Relaxed crystal structures

Ca4Ta6O19 (I23), relaxed in r2SCANh:
{"group": "I23", "cell": {"a": 9.247}, "sites": [["Ca", "8c", 0.1409, 0.1409, 0.1409], ["Ta", "12e", 0.1668, 0.5, 0], ["O", "2a", 0, 0, 0], ["O", "12d", 0.3623, 0, 0], ["O", "24f", 0.0235, 0.2868, 0.3284]]}

Ca7GeTa12O38 (R3), relaxed in r2SCANh:
{"group": "R3", "cell": {"a": 13.211, "c": 15.828}, "sites": [["Ca", "3a", 0, 0, 0], ["Ca", "9b", 0.0901, 0.201, 0.6862], ["Ca", "9b", 0.0912, 0.9018, 0.185], ["Ge", "3a", 0, 0, 0.5188], ["Ta", "9b", 0.0486, 0.2705, 0.424], ["Ta", "9b", 0.0553, 0.4479, 0.5881], ["Ta", "9b", 0.1017, 0.7153, 0.0284], ["Ta", "9b", 0.1199, 0.7227, 0.5279], ["O", "3a", 0, 0, 0.1423], ["O", "3a", 0, 0, 0.6308], ["O", "9b", 0.0073, 0.6416, 0.8032], ["O", "9b", 0.0106, 0.6308, 0.3023], ["O", "9b", 0.0198, 0.3526, 0.3302], ["O", "9b", 0.0303, 0.3592, 0.8295], ["O", "9b", 0.0872, 0.8725, 0.8366], ["O", "9b", 0.0884, 0.5378, 0.1922], ["O", "9b", 0.091, 0.8688, 0.3412], ["O", "9b", 0.0942, 0.552, 0.688], ["O", "9b", 0.1875, 0.0704, 0.9308], ["O", "9b", 0.2017, 0.7819, 0.9265], ["O", "9b", 0.2044, 0.0837, 0.4292], ["O", "9b", 0.2088, 0.4256, 0.4291]]}

Ca8BiTa11O38 (P2), relaxed in r2SCANh:
{"group": "P2", "cell": {"a": 9.254, "b": 9.288, "c": 9.269, "beta": 90.45}, "sites": [["Ca", "2e", 0.1417, 0, 0.3597], ["Ca", "2e", 0.1438, 0.7201, 0.6383], ["Ca", "2e", 0.3574, 0.2186, 0.8613], ["Ca", "2e", 0.364, 0.4971, 0.1463], ["Bi", "1a", 0, 0.5296, 0], ["Ta", "1a", 0, 0.1891, 0], ["Ta", "1d", 0.5, 0.0277, 0.5], ["Ta", "1d", 0.5, 0.695, 0.5], ["Ta", "2e", 0.0004, 0.3575, 0.6663], ["Ta", "2e", 0.1681, 0.8604, 0.9963], ["Ta", "2e", 0.3333, 0.3607, 0.5012], ["Ta", "2e", 0.4977, 0.8628, 0.1667], ["O", "1b", 0, 0.2207, 0.5], ["O", "1b", 0, 0.494, 0.5], ["O", "1b", 0, 0.8605, 0.5], ["O", "1c", 0.5, 0.0006, 0], ["O", "1c", 0.5, 0.3595, 0], ["O", "1c", 0.5, 0.7271, 0], ["O", "2e", 0, 0.8566, 0.1357], ["O", "2e", 0.0225, 0.187, 0.2137], ["O", "2e", 0.0276, 0.5345, 0.7779], ["O", "2e", 0.1416, 0.3542, 0.0006], ["O", "2e", 0.1722, 0.0735, 0.9775], ["O", "2e", 0.1841, 0.6498, 0.0269], ["O", "2e", 0.212, 0.3822, 0.3294], ["O", "2e", 0.2145, 0.3341, 0.6705], ["O", "2e", 0.2866, 0.8406, 0.8268], ["O", "2e", 0.2867, 0.8874, 0.1711], ["O", "2e", 0.3294, 0.5735, 0.5216], ["O", "2e", 0.3302, 0.1481, 0.4749], ["O", "2e", 0.3619, 0.8608, 0.4979], ["O", "2e", 0.4753, 0.0322, 0.7125], ["O", "2e", 0.4784, 0.6913, 0.2868], ["O", "2e", 0.499, 0.3621, 0.3622]]}

Ca8Ta11PO38 (P2), relaxed in r2SCANh:
{"group": "P2", "cell": {"a": 9.185, "b": 9.089, "c": 9.262, "beta": 90.76}, "sites": [["Ca", "2e", 0.1433, 0, 0.3603], ["Ca", "2e", 0.1439, 0.2838, 0.6369], ["Ca", "2e", 0.3493, 0.5026, 0.1305], ["Ca", "2e", 0.3755, 0.786, 0.8397], ["Ta", "1a", 0, 0.3047, 0], ["Ta", "1a", 0, 0.9662, 0], ["Ta", "1d", 0.5, 0.4805, 0.5], ["Ta", "2e", 0.006, 0.636, 0.8321], ["Ta", "2e", 0.1694, 0.646, 0.4982], ["Ta", "2e", 0.3328, 0.1341, 0.9976], ["Ta", "2e", 0.4965, 0.1421, 0.3372], ["P", "1d", 0.5, 0.8037, 0.5], ["O", "1b", 0, 0.1399, 0.5], ["O", "1b", 0, 0.5049, 0.5], ["O", "1b", 0, 0.7878, 0.5], ["O", "1c", 0.5, 0.2732, 0], ["O", "1c", 0.5, 0.6426, 0], ["O", "1c", 0.5, 0.9921, 0], ["O", "2e", 0.0065, 0.1366, 0.1363], ["O", "2e", 0.0178, 0.4203, 0.8221], ["O", "2e", 0.0273, 0.8511, 0.1738], ["O", "2e", 0.1372, 0.6309, 0.0017], ["O", "2e", 0.1722, 0.6216, 0.2885], ["O", "2e", 0.1743, 0.6639, 0.7149], ["O", "2e", 0.2137, 0.9601, 0.9718], ["O", "2e", 0.2147, 0.3107, 0.0148], ["O", "2e", 0.287, 0.4722, 0.5236], ["O", "2e", 0.3098, 0.8062, 0.4872], ["O", "2e", 0.3292, 0.1138, 0.2104], ["O", "2e", 0.3328, 0.1515, 0.7838], ["O", "2e", 0.3586, 0.1568, 0.4997], ["O", "2e", 0.4765, 0.3646, 0.3252], ["O", "2e", 0.4917, 0.9271, 0.6357], ["O", "2e", 0.496, 0.6643, 0.6253]]}

BaCa7Ta12O38 (R3), relaxed in r2SCAN:
{"group": "R3", "cell": {"a": 13.073, "c": 16.494}, "sites": [["Ba", "3a", 0, 0, 0], ["Ca", "3a", 0, 0, 0.4976], ["Ca", "9b", 0.185, 0.0986, 0.8006], ["Ca", "9b", 0.1863, 0.1005, 0.3058], ["Ta", "9b", 0.0466, 0.6069, 0.8017], ["Ta", "9b", 0.053, 0.6046, 0.3003], ["Ta", "9b", 0.1064, 0.3791, 0.7543], ["Ta", "9b", 0.1123, 0.3838, 0.2535], ["O", "3a", 0, 0, 0.356], ["O", "3a", 0, 0, 0.8448], ["O", "9b", 0.0025, 0.3073, 0.3405], ["O", "9b", 0.027, 0.356, 0.5077], ["O", "9b", 0.0371, 0.6898, 0.0349], ["O", "9b", 0.0439, 0.6939, 0.5356], ["O", "9b", 0.072, 0.1901, 0.5746], ["O", "9b", 0.0782, 0.207, 0.0774], ["O", "9b", 0.0933, 0.5486, 0.9061], ["O", "9b", 0.0993, 0.5468, 0.4056], ["O", "9b", 0.1992, 0.7541, 0.8249], ["O", "9b", 0.2002, 0.7528, 0.3272], ["O", "9b", 0.2094, 0.4217, 0.6523], ["O", "9b", 0.2095, 0.7787, 0.1535]]}

Ca8Ta11VO38 (P2), no spin, relaxed in r2SCANh:
{"group": "P2", "cell": {"a": 9.218, "b": 9.234, "c": 9.231, "beta": 90.39}, "sites": [["Ca", "2e", 0.138, 0, 0.3569], ["Ca", "2e", 0.1455, 0.2856, 0.6346], ["Ca", "2e", 0.3483, 0.5077, 0.1307], ["Ca", "2e", 0.3724, 0.7865, 0.8446], ["Ta", "1a", 0, 0.302, 0], ["Ta", "1a", 0, 0.9678, 0], ["Ta", "1d", 0.5, 0.5057, 0.5], ["Ta", "2e", 0.0075, 0.6354, 0.8327], ["Ta", "2e", 0.1682, 0.6477, 0.4967], ["Ta", "2e", 0.3331, 0.1367, 0.9951], ["Ta", "2e", 0.4907, 0.168, 0.3344], ["V", "1d", 0.5, 0.8301, 0.5], ["O", "1b", 0, 0.1425, 0.5], ["O", "1b", 0, 0.5084, 0.5], ["O", "1b", 0, 0.7863, 0.5], ["O", "1c", 0.5, 0.2739, 0], ["O", "1c", 0.5, 0.6459, 0], ["O", "1c", 0.5, 0.9975, 0], ["O", "2e", 0.0044, 0.1365, 0.1377], ["O", "2e", 0.0231, 0.4224, 0.8261], ["O", "2e", 0.0247, 0.8493, 0.1706], ["O", "2e", 0.1378, 0.6328, 0.0017], ["O", "2e", 0.1697, 0.619, 0.2864], ["O", "2e", 0.1747, 0.6654, 0.7138], ["O", "2e", 0.2138, 0.965, 0.9732], ["O", "2e", 0.2138, 0.3088, 0.0207], ["O", "2e", 0.2898, 0.4771, 0.5232], ["O", "2e", 0.2937, 0.8138, 0.4785], ["O", "2e", 0.3299, 0.1147, 0.2127], ["O", "2e", 0.3323, 0.1603, 0.7841], ["O", "2e", 0.3613, 0.1627, 0.5022], ["O", "2e", 0.4726, 0.371, 0.3216], ["O", "2e", 0.482, 0.9385, 0.648], ["O", "2e", 0.4975, 0.6578, 0.6393]]}

Ca7Ta12SiO38 (R3), relaxed in r2SCAN:
{"group": "R3", "cell": {"a": 13.263, "c": 15.812}, "sites": [["Ca", "3a", 0, 0, 0], ["Ca", "9b", 0.0901, 0.2059, 0.6868], ["Ca", "9b", 0.0904, 0.9008, 0.1845], ["Ta", "9b", 0.0474, 0.2687, 0.425], ["Ta", "9b", 0.0546, 0.4486, 0.5882], ["Ta", "9b", 0.0998, 0.7141, 0.0284], ["Ta", "9b", 0.1223, 0.7235, 0.5278], ["Si", "3a", 0, 0, 0.5267], ["O", "3a", 0, 0, 0.1426], ["O", "3a", 0, 0, 0.6282], ["O", "9b", 0.006, 0.642, 0.8039], ["O", "9b", 0.0104, 0.6291, 0.3029], ["O", "9b", 0.0186, 0.3508, 0.3302], ["O", "9b", 0.0316, 0.3597, 0.8291], ["O", "9b", 0.0872, 0.5355, 0.1938], ["O", "9b", 0.0866, 0.873, 0.8361], ["O", "9b", 0.0915, 0.8685, 0.3416], ["O", "9b", 0.0944, 0.5531, 0.6885], ["O", "9b", 0.1868, 0.0693, 0.9315], ["O", "9b", 0.1996, 0.7805, 0.9258], ["O", "9b", 0.2059, 0.085, 0.4288], ["O", "9b", 0.2079, 0.4262, 0.4291]]}

Ca7SnTa12O38 (R3), relaxed in r2SCANh:
{"group": "R3", "cell": {"a": 13.17, "c": 15.954}, "sites": [["Ca", "3a", 0, 0, 0], ["Ca", "9b", 0.0911, 0.1942, 0.6881], ["Ca", "9b", 0.092, 0.9029, 0.1856], ["Sn", "3a", 0, 0, 0.5084], ["Ta", "9b", 0.0512, 0.2757, 0.421], ["Ta", "9b", 0.0564, 0.4481, 0.5867], ["Ta", "9b", 0.1039, 0.7174, 0.0279], ["Ta", "9b", 0.1171, 0.7234, 0.5281], ["O", "3a", 0, 0, 0.1419], ["O", "3a", 0, 0, 0.6388], ["O", "9b", 0.0015, 0.3122, 0.6622], ["O", "9b", 0.0089, 0.6413, 0.8013], ["O", "9b", 0.0116, 0.6329, 0.3007], ["O", "9b", 0.0298, 0.3589, 0.8289], ["O", "9b", 0.0872, 0.871, 0.837], ["O", "9b", 0.0891, 0.5398, 0.1888], ["O", "9b", 0.0905, 0.8687, 0.3406], ["O", "9b", 0.095, 0.5518, 0.6862], ["O", "9b", 0.1878, 0.0716, 0.9289], ["O", "9b", 0.2043, 0.7832, 0.9267], ["O", "9b", 0.205, 0.082, 0.4277], ["O", "9b", 0.2103, 0.4268, 0.4283]]}

SrCa7Ta12O38 (R3), relaxed in r2SCANh:
{"group": "R3", "cell": {"a": 13.032, "c": 16.303}, "sites": [["Sr", "3a", 0, 0, 0], ["Ca", "3a", 0, 0, 0.4989], ["Ca", "9b", 0.1861, 0.0964, 0.8053], ["Ca", "9b", 0.1869, 0.0976, 0.3087], ["Ta", "9b", 0.0503, 0.6084, 0.8029], ["Ta", "9b", 0.0524, 0.6064, 0.3021], ["Ta", "9b", 0.1086, 0.3838, 0.7529], ["Ta", "9b", 0.1118, 0.3859, 0.2525], ["O", "3a", 0, 0, 0.3582], ["O", "3a", 0, 0, 0.8513], ["O", "9b", 0.0271, 0.3566, 0.5063], ["O", "9b", 0.0268, 0.3594, 0.0059], ["O", "9b", 0.0392, 0.6921, 0.0346], ["O", "9b", 0.0427, 0.6943, 0.5347], ["O", "9b", 0.0734, 0.1905, 0.5744], ["O", "9b", 0.0763, 0.198, 0.0757], ["O", "9b", 0.0931, 0.5472, 0.9059], ["O", "9b", 0.0956, 0.5457, 0.4054], ["O", "9b", 0.2004, 0.7541, 0.3282], ["O", "9b", 0.2004, 0.7553, 0.8276], ["O", "9b", 0.2107, 0.7825, 0.1516], ["O", "9b", 0.2122, 0.7869, 0.6514]]}

Ca8Ta11SbO38 (P2), relaxed in r2SCANh:
{"group": "P2", "cell": {"a": 9.239, "b": 9.248, "c": 9.253, "beta": 90.27}, "sites": [["Ca", "2e", 0.1395, 0, 0.6421], ["Ca", "2e", 0.142, 0.7182, 0.36], ["Ca", "2e", 0.3578, 0.4974, 0.8609], ["Ca", "2e", 0.3598, 0.2175, 0.1429], ["Ta", "1a", 0, 0.0245, 0], ["Ta", "1a", 0, 0.6907, 0], ["Ta", "1d", 0.5, 0.5256, 0.5], ["Ta", "2e", 0.0006, 0.3582, 0.8332], ["Ta", "2e", 0.1671, 0.3579, 0.4997], ["Ta", "2e", 0.3331, 0.8565, 0.0024], ["Ta", "2e", 0.4952, 0.8547, 0.6667], ["Sb", "1d", 0.5, 0.191, 0.5], ["O", "1b", 0, 0.2194, 0.5], ["O", "1b", 0, 0.495, 0.5], ["O", "1b", 0, 0.8586, 0.5], ["O", "1c", 0.5, 0.3562, 0], ["O", "1c", 0.5, 0.7187, 0], ["O", "1c", 0.5, 0.994, 0], ["O", "2e", 0.0011, 0.8575, 0.1376], ["O", "2e", 0.0228, 0.1445, 0.8289], ["O", "2e", 0.0234, 0.5711, 0.172], ["O", "2e", 0.138, 0.3583, 0.0004], ["O", "2e", 0.1712, 0.3345, 0.2872], ["O", "2e", 0.1714, 0.3805, 0.7136], ["O", "2e", 0.2131, 0.6852, 0.9775], ["O", "2e", 0.2137, 0.0289, 0.0232], ["O", "2e", 0.2862, 0.5292, 0.4781], ["O", "2e", 0.2872, 0.185, 0.5234], ["O", "2e", 0.3266, 0.8777, 0.7872], ["O", "2e", 0.3302, 0.8334, 0.2138], ["O", "2e", 0.3625, 0.8513, 0.4995], ["O", "2e", 0.4775, 0.6392, 0.6739], ["O", "2e", 0.4787, 0.0666, 0.3315], ["O", "2e", 0.4958, 0.3552, 0.3624]]}

Ca8Ta11AsO38 (P2), relaxed in r2SCANh:
{"group": "P2", "cell": {"a": 9.203, "b": 9.164, "c": 9.256, "beta": 90.34}, "sites": [["Ca", "2e", 0.142, 0, 0.3597], ["Ca", "2e", 0.1428, 0.2836, 0.6381], ["Ca", "2e", 0.3513, 0.5046, 0.1326], ["Ca", "2e", 0.3701, 0.7864, 0.8458], ["Ta", "1a", 0, 0.3071, 0], ["Ta", "1a", 0, 0.9709, 0], ["Ta", "1d", 0.5, 0.4797, 0.5], ["Ta", "2e", 0.0037, 0.639, 0.8327], ["Ta", "2e", 0.1686, 0.6452, 0.499], ["Ta", "2e", 0.3329, 0.1392, 0.9975], ["Ta", "2e", 0.4955, 0.1471, 0.3355], ["As", "1d", 0.5, 0.8079, 0.5], ["O", "1b", 0, 0.141, 0.5], ["O", "1b", 0, 0.5062, 0.5], ["O", "1b", 0, 0.7857, 0.5], ["O", "1c", 0.5, 0.2775, 0], ["O", "1c", 0.5, 0.6449, 0], ["O", "1c", 0.5, 0.999, 0], ["O", "2e", 0.0033, 0.1399, 0.1369], ["O", "2e", 0.0201, 0.4246, 0.8245], ["O", "2e", 0.0255, 0.8535, 0.1723], ["O", "2e", 0.1377, 0.6358, 0.001], ["O", "2e", 0.1716, 0.6217, 0.2877], ["O", "2e", 0.1732, 0.6654, 0.7141], ["O", "2e", 0.214, 0.3136, 0.0179], ["O", "2e", 0.2139, 0.966, 0.9736], ["O", "2e", 0.2867, 0.4727, 0.5227], ["O", "2e", 0.299, 0.8126, 0.4827], ["O", "2e", 0.3279, 0.1196, 0.2113], ["O", "2e", 0.3318, 0.1599, 0.7847], ["O", "2e", 0.3603, 0.1572, 0.5002], ["O", "2e", 0.4767, 0.3662, 0.3247], ["O", "2e", 0.4868, 0.9327, 0.6494], ["O", "2e", 0.495, 0.6575, 0.6312]]}

Ca8Ta11NbO38 (P2), relaxed in r2SCANh:
{"group": "P2", "cell": {"a": 9.246, "b": 9.241, "c": 9.246, "beta": 90}, "sites": [["Ca", "2e", 0.1394, 0, 0.3581], ["Ca", "2e", 0.142, 0.282, 0.6398], ["Ca", "2e", 0.3575, 0.5003, 0.1393], ["Ca", "2e", 0.3607, 0.7817, 0.8576], ["Ta", "1a", 0, 0.3065, 0], ["Ta", "1a", 0, 0.9726, 0], ["Ta", "1d", 0.5, 0.4788, 0.5], ["Ta", "2e", 0.0015, 0.6395, 0.8331], ["Ta", "2e", 0.167, 0.6417, 0.499], ["Ta", "2e", 0.3331, 0.1404, 0.9981], ["Ta", "2e", 0.4971, 0.1444, 0.3331], ["Nb", "1d", 0.5, 0.813, 0.5], ["O", "1b", 0, 0.1412, 0.5], ["O", "1b", 0, 0.504, 0.5], ["O", "1b", 0, 0.7794, 0.5], ["O", "1c", 0.5, 0.0028, 0], ["O", "1c", 0.5, 0.2782, 0], ["O", "1c", 0.5, 0.6409, 0], ["O", "2e", 0.0003, 0.1399, 0.1377], ["O", "2e", 0.0237, 0.4264, 0.8279], ["O", "2e", 0.0235, 0.853, 0.1714], ["O", "2e", 0.1376, 0.6393, 0.0001], ["O", "2e", 0.1713, 0.617, 0.2864], ["O", "2e", 0.1721, 0.6642, 0.713], ["O", "2e", 0.2131, 0.3118, 0.0233], ["O", "2e", 0.2134, 0.9685, 0.9761], ["O", "2e", 0.2862, 0.8136, 0.4759], ["O", "2e", 0.2871, 0.4701, 0.5234], ["O", "2e", 0.3279, 0.1173, 0.2128], ["O", "2e", 0.3289, 0.1647, 0.7861], ["O", "2e", 0.3624, 0.142, 0.5001], ["O", "2e", 0.476, 0.356, 0.328], ["O", "2e", 0.4764, 0.9289, 0.6717], ["O", "2e", 0.4997, 0.6431, 0.6377]]}

Ca7SnTa12O38 (P1), no spin, relaxed in r2SCANh:
{"group": "P1", "cell": {"a": 9.263, "b": 9.288, "c": 9.306, "alpha": 91.02, "beta": 90.22, "gamma": 89.91}, "sites": [["Sn", "1a", 0.4831, 0.5231, 0.5205], ["Ca", "1a", -0.0011, 0.0033, -0.0004], ["Ca", "1a", 0.7718, 0.793, 0.4951], ["Ca", "1a", 0.7785, 0.4942, 0.7822], ["Ca", "1a", 0.4943, 0.786, 0.8002], ["Ca", "1a", 0.2734, 0.9959, 0.2865], ["Ca", "1a", 0.9901, 0.2793, 0.2797], ["Ca", "1a", 0.283, 0.2829, 1.006], ["Ta", "1a", 0.4741, 0.6478, 0.1463], ["Ta", "1a", 0.6409, 0.1512, 0.4745], ["Ta", "1a", 0.1352, 0.4684, 0.6482], ["Ta", "1a", 0.6416, 0.9815, 0.1418], ["Ta", "1a", 0.9774, 0.1321, 0.6385], ["Ta", "1a", 0.1399, 0.6493, 0.9764], ["Ta", "1a", 0.1308, 0.6342, 0.308], ["Ta", "1a", 0.6446, 0.3128, 0.1322], ["Ta", "1a", 0.3102, 0.1351, 0.6471], ["Ta", "1a", 0.6484, 0.1316, 0.8056], ["Ta", "1a", 0.142, 0.803, 0.6391], ["Ta", "1a", 0.8064, 0.649, 0.1327], ["O", "1a", 0.1409, 0.1424, 0.1441], ["O", "1a", 0.6291, 0.6454, 0.6446], ["O", "1a", 0.6634, 0.9765, 0.3498], ["O", "1a", 0.9687, 0.3482, 0.6633], ["O", "1a", 0.3518, 0.6638, 0.9737], ["O", "1a", 0.811, 0.4362, 0.16], ["O", "1a", 0.4338, 0.1603, 0.8123], ["O", "1a", 0.1589, 0.808, 0.4316], ["O", "1a", 0.314, 0.9218, 0.6665], ["O", "1a", 0.9228, 0.6685, 0.3115], ["O", "1a", 0.6674, 0.3118, 0.9232], ["O", "1a", 0.8582, 0.1557, 0.4704], ["O", "1a", 0.1615, 0.4729, 0.8561], ["O", "1a", 0.4686, 0.8621, 0.1553], ["O", "1a", 0.9264, 0.6198, 0.9648], ["O", "1a", 0.6231, 0.9673, 0.9256], ["O", "1a", 0.9681, 0.921, 0.6214], ["O", "1a", 0.2829, 0.6354, 0.6399], ["O", "1a", 0.6413, 0.6591, 0.2746], ["O", "1a", 0.6487, 0.2774, 0.643], ["O", "1a", 0.4306, 0.119, 0.4745], ["O", "1a", 0.118, 0.4697, 0.4295], ["O", "1a", 0.474, 0.4341, 0.1223], ["O", "1a", 0.7836, 0.1438, 0.1336], ["O", "1a", 0.1426, 0.1368, 0.7802], ["O", "1a", 0.1317, 0.7807, 0.1419], ["O", "1a", 0.1206, 0.8129, 0.8541], ["O", "1a", 0.8129, 0.8589, 0.1144], ["O", "1a", 0.8593, 0.1164, 0.8128], ["O", "1a", 0.1367, 0.5045, 0.1411], ["O", "1a", 0.5066, 0.1466, 0.1311], ["O", "1a", 0.1433, 0.1271, 0.5058], ["O", "1a", 0.6361, 0.303, 0.3447], ["O", "1a", 0.3023, 0.3458, 0.63], ["O", "1a", 0.3463, 0.6371, 0.3055], ["O", "1a", 0.64, 0.6428, 0], ["O", "1a", 0.6473, 0.0014, 0.639], ["O", "1a", 0.0052, 0.6378, 0.6457]]}
